Relaxed surfaces of Al18Mg5O32Na2F2 (R3m)

Miller indices refer to the conventional cell with roughly a = 5.7 Å, c = 66.7 Å. A slab's termination, or an adsorbate's site, needn't be the most stable one. Unless it was free, the lattice is the bulk crystal's, which may come from another functional.

A (0001) slab (18 Al, 2 F, 5 Mg, 2 Na and 32 O atoms), relaxed in r2SCAN with the first 39 atoms held:
59
Lattice="5.6811 0 0 -2.8406 4.92 0 0 0 35.4163" pbc="T T F"
O 2.841 1.64 11.618
O 0 1.817 11.892
O -1.267 4.012 11.892
O 1.267 4.012 11.892
Mg 0 0 12.449
Al 0 3.28 12.992
Mg 2.841 1.64 13.518
O -1.286 2.538 14.33
O 1.286 2.538 14.33
O 0 4.765 14.33
O 0 0 14.509
Al 0 1.671 15.366
Al -1.394 4.085 15.366
Al 1.394 4.085 15.366
O 0 3.28 16.396
O 1.338 0.773 16.557
O 4.343 0.773 16.557
O 2.841 3.375 16.557
Al 2.841 1.64 17.135
Al 0 0 17.786
Mg 0 3.28 18.354
O 0 1.456 18.933
O 2.841 1.64 18.91
O -1.58 4.192 18.933
O 1.58 4.192 18.933
Al 1.407 0.813 20.075
Al 4.274 0.813 20.075
Al 2.841 3.295 20.075
O 0 0 21.021
O 2.841 0.169 21.071
O 1.567 2.375 21.071
O 4.114 2.375 21.071
Mg 0 3.28 21.877
Al 2.841 1.64 22.416
Mg 0 0 23.014
O 1.58 0.912 23.534
O 4.101 0.912 23.534
O 2.841 3.096 23.534
O 0 3.28 23.789
F 0 0 7.409
Na 2.841 1.64 8.007
Al 0 0 9.112
O 1.443 0.833 9.683
O 4.238 0.833 9.683
O 2.841 3.254 9.683
O 0 3.28 9.775
Al -1.408 2.467 10.644
Al 1.408 2.467 10.644
Al 0 4.905 10.644
Al 2.841 0.017 24.772
Al 1.435 2.451 24.772
Al 4.246 2.451 24.772
O 2.841 1.64 25.652
O 0 1.665 25.731
O -1.398 4.087 25.731
O 1.398 4.087 25.731
Al 0 0 26.308
Na 0 3.28 27.408
F 0 0 28.009

A (10-17) slab (54 Al, 6 F, 15 Mg, 6 Na and 96 O atoms), relaxed in r2SCAN with the first 61 atoms held:
177
Lattice="5.6811 0 0 -2.8406 24.9962 0 0 0 27.6291" pbc="T T F"
O 0 24.528 11.478
O 0 2.518 11.78
Mg 2.841 20.268 11.834
O 2.841 2.623 11.933
Al 1.433 3.932 11.981
Al 4.248 3.932 11.981
O 0 5.112 12.095
O 2.841 5.146 12.268
Na 0 15.529 12.438
O -1.399 17.43 12.365
O 1.399 17.43 12.365
O 0 8.358 12.454
Al 0 0.941 12.596
O 2.841 8.216 12.734
Al 1.436 9.611 12.739
Al 4.245 9.611 12.739
Al 0 18.668 12.677
O -1.267 20.191 12.897
O 1.267 20.191 12.897
O 0 10.825 12.996
Al 0 21.503 13.042
O 2.841 10.766 13.054
O -1.286 23.033 13.087
O 1.286 23.033 13.087
Mg 0 6.66 13.331
F 0 13.611 13.43
Al 2.841 17.319 13.359
Al 0 24.351 13.381
O 1.502 0.826 13.632
O 4.179 0.826 13.632
Al 2.841 2.273 13.753
O 1.58 3.626 13.873
O 4.101 3.626 13.873
Al 2.841 5.052 14.146
F 2.841 15.792 14.149
Al 0 12.08 14.221
Mg 2.841 22.724 14.257
O 1.567 6.359 14.505
O 4.114 6.359 14.505
Al 2.841 7.892 14.541
O 0 18.647 14.519
O 2.841 18.577 14.583
O 1.58 9.219 14.674
O 4.101 9.219 14.674
Al -1.408 19.788 14.844
Al 1.408 19.788 14.844
O 0 21.199 14.847
Mg 0 3.53 14.95
Al 2.841 10.729 14.9
Na 2.841 13.857 15.149
O 2.841 21.036 15.13
O 1.442 11.972 15.215
O 4.239 11.972 15.215
O 0 24.358 15.258
O 2.841 24.27 15.479
Al 1.394 0.506 15.607
Al 4.288 0.506 15.607
O 2.841 1.891 15.69
Mg 0 9.176 15.723
O 0 1.791 15.849
O 2.841 4.778 16.151
O 2.841 0.259 7.444
O 0 0.345 7.519
O 2.841 2.69 7.596
Al 1.414 1.599 7.707
Al 4.267 1.599 7.707
Mg 0 17.166 7.784
O 0 2.772 7.872
O -1.398 15.402 7.957
O 1.398 15.402 7.957
O 2.841 6.198 8.083
Na 2.841 13.418 8.151
O 0 6.038 8.339
Al 2.841 16.461 8.405
O -1.622 17.977 8.37
O 1.622 17.977 8.37
Al 1.429 7.266 8.545
Al 4.252 7.266 8.545
Al 0 23.964 8.527
O 2.841 8.554 8.635
Mg 2.841 4.371 8.685
O 0 8.483 8.669
Al 2.841 19.354 8.706
O -1.62 20.753 8.691
O 1.62 20.753 8.691
Al 0 15.006 8.963
F 2.841 11.45 9.13
Al 2.841 21.962 9.136
O -1.536 23.494 9.258
O 1.536 23.494 9.258
Al 2.841 24.978 9.335
O 1.274 1.287 9.551
O 4.407 1.287 9.551
F 0 13.455 9.63
Al 0 2.82 9.721
Mg 0 20.497 9.721
Al 2.841 9.835 9.821
O 1.294 4.088 10.095
O 4.387 4.088 10.095
Al 0 5.582 10.123
O 0 16.358 10.12
O 2.841 16.415 10.189
O 1.247 6.958 10.373
O 4.434 6.958 10.373
Al 0 8.463 10.548
Al -1.438 17.579 10.516
Al 1.438 17.579 10.516
O 2.841 18.896 10.481
Mg 2.841 1.31 10.628
Na 0 11.525 10.749
O 0 18.786 10.717
O 1.401 9.726 10.835
O 4.28 9.726 10.835
O 2.841 22.073 10.954
O 0 22.003 11.088
Al -1.403 23.239 11.278
Al 1.403 23.239 11.278
O 2.841 24.587 11.324
Mg 2.841 6.881 11.391
Mg 0 22.578 16.187
O 0 4.926 16.327
Al 1.415 6.188 16.365
Al 4.266 6.188 16.365
O 2.841 7.402 16.457
O 0 7.431 16.582
O -1.437 19.663 16.725
O 1.437 19.662 16.725
Al 2.841 3.185 16.948
O 2.841 10.62 16.858
Na 2.841 17.876 16.883
Al 2.841 20.931 17.034
O 0 10.532 17.089
Al 1.402 11.824 17.075
Al 4.28 11.824 17.075
O -1.593 22.423 17.192
O 1.593 22.423 17.192
O 0 13.013 17.373
O 2.841 13.059 17.447
O 1.301 0.257 17.468
O 4.38 0.257 17.468
Al 2.841 23.815 17.475
Al 0 19.547 17.747
Al 0 1.584 17.801
O 1.34 3.107 17.895
O 4.342 3.107 17.895
Mg 2.841 8.878 17.851
F 2.841 15.953 17.93
Al 0 4.556 18.192
O 1.262 5.988 18.289
O 4.42 5.988 18.289
Al 0 7.431 18.418
F 0 17.928 18.414
Al 2.841 14.401 18.609
Mg 2.841 0.001 18.869
O 1.22 8.679 18.894
O 4.461 8.679 18.894
Al 0 10.046 18.862
O 0 20.815 18.938
O 2.841 20.884 18.893
Al -1.409 22.108 19.031
Al 1.409 22.108 19.031
O -1.216 11.455 19.184
O 1.216 11.455 19.184
Al 0 12.959 19.156
O 2.841 23.319 19.244
Mg 2.841 5.689 19.365
Na 0 15.963 19.453
O 0 23.167 19.48
O 0 1.672 19.61
O -1.44 14.025 19.615
O 1.44 14.025 19.615
Al 1.459 2.833 19.816
Al 4.222 2.833 19.816
Mg 2.841 12.234 19.791
O 2.841 1.648 19.855
O 0 4.059 19.939
O 2.841 4.018 20.204

A (10-14) slab (54 Al, 6 F, 15 Mg, 6 Na and 96 O atoms), relaxed in r2SCAN with the first 74 atoms held:
177
Lattice="5.6811 0 0 0 23.1528 0 0 0 29.278" pbc="T T F"
Al 1.408 15.615 11.915
Al 4.273 15.615 11.915
Mg 2.841 18.609 11.893
O 1.338 21.769 11.864
O 4.343 21.769 11.864
O 2.841 6.235 12.128
O 0 16.999 12.184
Al 0 0.014 12.256
O 0 6.043 12.377
O 2.841 16.787 12.431
O 1.261 1.321 12.629
O 4.42 1.321 12.629
Al 1.405 7.412 12.645
Al 4.276 7.412 12.645
Mg 2.841 4.402 12.67
O 2.841 8.555 13.127
Al 0 2.669 13.166
O 0 8.487 13.173
O 0 20.024 13.185
O 2.841 19.896 13.385
Na 2.841 13.281 13.467
Mg 2.841 1.023 13.668
Al 1.447 21.082 13.743
Al 4.234 21.082 13.743
O 1.274 3.885 13.766
O 4.408 3.885 13.766
O 1.442 15.161 13.754
O 4.239 15.161 13.754
Mg 0 18.048 13.769
Al 0 5.383 14.09
F 2.841 11.209 14.079
O 0 22.426 14.086
O 2.841 22.299 14.223
Al 2.841 16.318 14.294
O 1.261 6.662 14.472
O 4.42 6.662 14.472
Al 2.841 9.557 14.567
Al 0 14.864 14.709
O 1.574 17.772 14.798
O 4.108 17.772 14.798
Al 0 8.102 14.979
O 0 2.021 15.083
F 0 13.216 15.196
Al 2.841 19.033 15.188
O 2.841 2.096 15.253
Al 1.433 3.372 15.547
Al 4.248 3.372 15.547
Mg 2.841 6.422 15.493
O 1.399 9.263 15.522
O 4.282 9.263 15.522
O 1.555 20.527 15.52
O 4.126 20.527 15.52
Al 0 0.319 15.587
Na 0 11.126 15.814
O 0 4.51 15.882
O 2.841 4.511 16.058
O 0 15.868 16.149
O 2.841 15.949 16.099
Al 2.841 21.766 16.058
O 1.502 0.011 16.582
O 4.179 0.011 16.582
Al 1.432 17.009 16.634
Al 4.249 17.009 16.634
Mg 0 20.003 16.611
O 0 7.629 16.847
O 2.841 18.393 16.902
Al 2.841 1.408 16.975
O 2.841 7.437 17.096
O 0 18.181 17.15
O 1.58 2.715 17.348
O 4.101 2.715 17.348
Mg 0 5.796 17.388
Al 1.436 8.806 17.363
Al 4.245 8.806 17.363
O 0 4.944 7.375
O 2.841 4.694 7.626
Al 2.841 21.948 7.738
O 1.603 0.015 7.867
O 4.078 0.015 7.867
Mg 0 3.195 8.051
Al 1.412 5.916 8.07
Al 4.269 5.916 8.07
O 2.841 7.041 8.423
O 0 7.121 8.414
O 2.841 18.645 8.526
Al 2.841 1.196 8.56
O 0 18.483 8.69
Na 0 12.028 8.831
Mg 0 22.776 8.841
O 1.573 2.47 8.981
O 4.108 2.47 8.981
O 1.371 13.896 8.999
O 4.31 13.896 8.999
Mg 2.841 16.658 9.013
Al 1.396 19.53 9.106
Al 4.286 19.53 9.106
Al 2.841 3.96 9.318
F 0 9.867 9.395
O 0 20.87 9.401
O 2.841 21.044 9.361
Al 0 14.8 9.671
O 1.573 5.209 9.786
O 4.109 5.209 9.786
Al 0 8.199 9.811
Al 2.841 13.564 9.874
O 1.265 16.364 10.035
O 4.416 16.364 10.035
Al 2.841 6.738 10.287
F 2.841 11.868 10.282
O 2.841 0.618 10.374
Al 0 17.595 10.441
O 0 0.685 10.5
Al 1.399 1.963 10.84
Al 4.282 1.963 10.84
Mg 0 5.021 10.829
O 1.439 7.863 10.775
O 4.242 7.863 10.775
O 1.28 19.139 10.857
O 4.401 19.139 10.857
Al 2.841 22.061 10.907
O 2.841 3.095 11.117
Na 2.841 9.81 11.124
O 0 3.101 11.302
O 0 14.548 11.44
O 2.841 14.486 11.402
Al 0 20.371 11.363
O 2.841 9.909 17.798
O 0 9.954 17.839
Al 2.841 4.038 17.931
O 2.841 21.408 17.875
O 0 21.303 18.075
Na 0 14.661 18.259
O 1.575 5.321 18.432
O 4.106 5.321 18.432
Mg 2.841 19.507 18.442
Mg 0 2.491 18.512
O 1.4 16.562 18.495
O 4.281 16.562 18.495
Al 1.402 22.51 18.458
Al 4.279 22.51 18.458
O 2.841 0.639 18.738
O 0 0.551 18.837
Al 2.841 6.761 18.87
F 0 12.58 18.934
Al 0 17.736 18.991
O 1.595 8.107 19.234
O 4.086 8.107 19.234
Al 0 10.887 19.352
O 1.251 19.196 19.438
O 4.43 19.196 19.438
Al 2.841 16.269 19.48
Al 2.841 9.605 19.569
O 2.841 3.4 19.809
F 2.841 14.601 19.911
Al 0 20.522 19.91
O 0 3.637 20.043
Al 1.342 4.852 20.211
Al 4.339 4.852 20.211
Mg 0 7.773 20.246
O 1.479 10.578 20.23
O 4.202 10.578 20.23
O 1.26 21.894 20.228
O 4.421 21.894 20.228
Al 2.841 1.679 20.371
Na 2.841 12.421 20.476
O 2.841 5.816 20.594
Al 0 0.271 20.666
O 0 5.948 20.783
O 0 17.433 20.858
O 2.841 17.354 20.873
O 1.426 1.134 21.206
O 4.255 1.134 21.206
Al 1.454 18.588 21.177
Al 4.227 18.588 21.177
Mg 2.841 21.479 21.295
O 0 19.719 21.617
O 2.841 19.616 21.803
